Relaxed structures: Fm-3m Pt(111) on R-3m Pt2Te3(0001)

9 cells of Pt(111) on 4 of Pt2Te3(0001), with [01-1] along [1-210]; the film is strained by −3.8% and −3.8% in the plane and +5.2% along its normal. The learned potential PET-MAD placed the film on the substrate, for up to three pairs of terminations. DFT then relaxed up to 6 Å on each side of the interface, with the rest of the substrate held and the rest of the film rigid, and the same atoms of each slab alone.

The interface (Pt70Te24), relaxed in r2SCAN+rVV10:
94
Lattice="8.0274 0 0 -4.0137 6.9519 0 0 0 43.2" pbc="T T F"
Te -0.01 2.313 7.015
Te 4.003 2.313 7.015
Te -2.017 5.789 7.015
Te 1.997 5.789 7.015
Pt 1.997 1.153 8.41
Pt 6.011 1.153 8.41
Pt -0.01 4.629 8.41
Pt 4.004 4.629 8.41
Te 1.996 3.472 9.785
Te 6.009 3.472 9.785
Te -0.011 6.948 9.785
Te 4.003 6.948 9.785
Te 0 2.317 12.483
Te 4.014 2.317 12.483
Te -2.007 5.793 12.483
Te 2.007 5.793 12.483
Pt 2.007 1.159 13.688
Pt 6.021 1.159 13.688
Pt 0 4.635 13.688
Pt 4.014 4.635 13.688
Pt 0 0 15.155
Pt 4.014 0 15.155
Pt -2.007 3.476 15.155
Pt 2.007 3.476 15.155
Te 0 2.317 16.36
Te 4.014 2.317 16.36
Te -2.007 5.793 16.36
Te 2.007 5.793 16.36
Te 2.204 1.033 19.089
Te 6.122 1.028 19.099
Te 4.152 4.545 19.065
Te 0.154 4.597 19.1
Pt -1.885 3.395 20.419
Pt 2.17 3.386 20.427
Pt -3.864 6.842 20.431
Pt 0.147 6.86 20.556
Te 0.134 2.231 21.688
Te 4.157 2.243 21.919
Te -1.876 5.691 21.915
Te 2.162 5.69 21.924
Pt 0.12 2.221 24.239
Pt 2.806 2.215 24.288
Pt 5.463 2.217 24.282
Pt -1.22 4.548 24.274
Pt 1.456 4.545 24.27
Pt -2.543 6.851 24.292
Pt 2.788 6.856 24.28
Pt 4.132 4.543 24.401
Pt 0.12 6.854 24.456
Pt 0.117 0.737 26.662
Pt -1.223 3.058 26.654
Pt 1.455 3.057 26.661
Pt 2.788 0.743 26.769
Pt 5.474 0.744 26.775
Pt 4.131 3.053 26.787
Pt -2.556 5.372 26.786
Pt 0.116 5.365 26.783
Pt 2.786 5.376 26.769
Pt 1.447 1.606 29.095
Pt 6.805 1.605 29.093
Pt 0.111 3.916 29.106
Pt 2.78 3.923 29.142
Pt 5.466 3.92 29.145
Pt 4.121 6.245 29.134
Pt 4.123 1.609 29.156
Pt -1.232 6.24 29.158
Pt 1.448 6.239 29.153
Pt 1.39 0.154 31.512
Pt 4.066 0.154 31.512
Pt 6.742 0.154 31.512
Pt 0.052 2.471 31.512
Pt 2.728 2.471 31.512
Pt 5.404 2.471 31.512
Pt -1.286 4.789 31.512
Pt 1.39 4.789 31.512
Pt 4.066 4.789 31.512
Pt 0.056 0.924 33.889
Pt 2.732 0.924 33.889
Pt 5.407 0.924 33.889
Pt -1.282 3.241 33.889
Pt 1.394 3.241 33.889
Pt 4.07 3.241 33.889
Pt -2.62 5.558 33.889
Pt 0.056 5.558 33.889
Pt 2.732 5.558 33.889
Pt 1.391 1.695 36.315
Pt 4.066 1.695 36.315
Pt 6.742 1.695 36.315
Pt 0.053 4.012 36.315
Pt 2.728 4.012 36.315
Pt 5.404 4.012 36.315
Pt -1.285 6.329 36.315
Pt 1.391 6.329 36.315
Pt 4.066 6.329 36.315

The strained slab of Fm-3m Pt(111) alone (Pt54), relaxed in r2SCAN+rVV10:
54
Lattice="8.0274 0 0 -4.0137 6.9519 0 0 0 25.6" pbc="T T F"
Pt 1.66 1.747 6.796
Pt 4.336 1.747 6.796
Pt 7.012 1.747 6.796
Pt 0.323 4.065 6.795
Pt 2.998 4.064 6.796
Pt 5.674 4.064 6.796
Pt -1.015 6.382 6.796
Pt 1.66 6.382 6.795
Pt 4.336 6.382 6.796
Pt 0.223 2.136 9.212
Pt 2.899 2.136 9.212
Pt 5.575 2.136 9.212
Pt -1.114 4.453 9.212
Pt 1.561 4.453 9.212
Pt 4.237 4.453 9.212
Pt -2.452 6.771 9.212
Pt 0.223 6.771 9.212
Pt 2.899 6.771 9.212
Pt -1.157 2.248 11.608
Pt 1.519 2.248 11.608
Pt 4.195 2.248 11.608
Pt -2.494 4.565 11.608
Pt 0.181 4.565 11.608
Pt 2.857 4.565 11.608
Pt -3.832 6.882 11.608
Pt -1.157 6.882 11.608
Pt 1.519 6.882 11.607
Pt 1.483 0.09 14.019
Pt 4.159 0.09 14.019
Pt 6.834 0.09 14.019
Pt 0.145 2.407 14.019
Pt 2.821 2.407 14.019
Pt 5.497 2.407 14.019
Pt -1.193 4.724 14.019
Pt 1.483 4.724 14.019
Pt 4.159 4.724 14.019
Pt 0.149 0.86 16.396
Pt 2.825 0.86 16.396
Pt 5.5 0.86 16.396
Pt -1.189 3.177 16.396
Pt 1.487 3.177 16.396
Pt 4.163 3.177 16.396
Pt -2.527 5.494 16.396
Pt 0.149 5.494 16.396
Pt 2.825 5.494 16.396
Pt 1.484 1.631 18.823
Pt 4.159 1.631 18.823
Pt 6.835 1.631 18.823
Pt 0.146 3.948 18.823
Pt 2.821 3.948 18.823
Pt 5.497 3.948 18.823
Pt -1.192 6.265 18.823
Pt 1.484 6.265 18.823
Pt 4.159 6.265 18.823
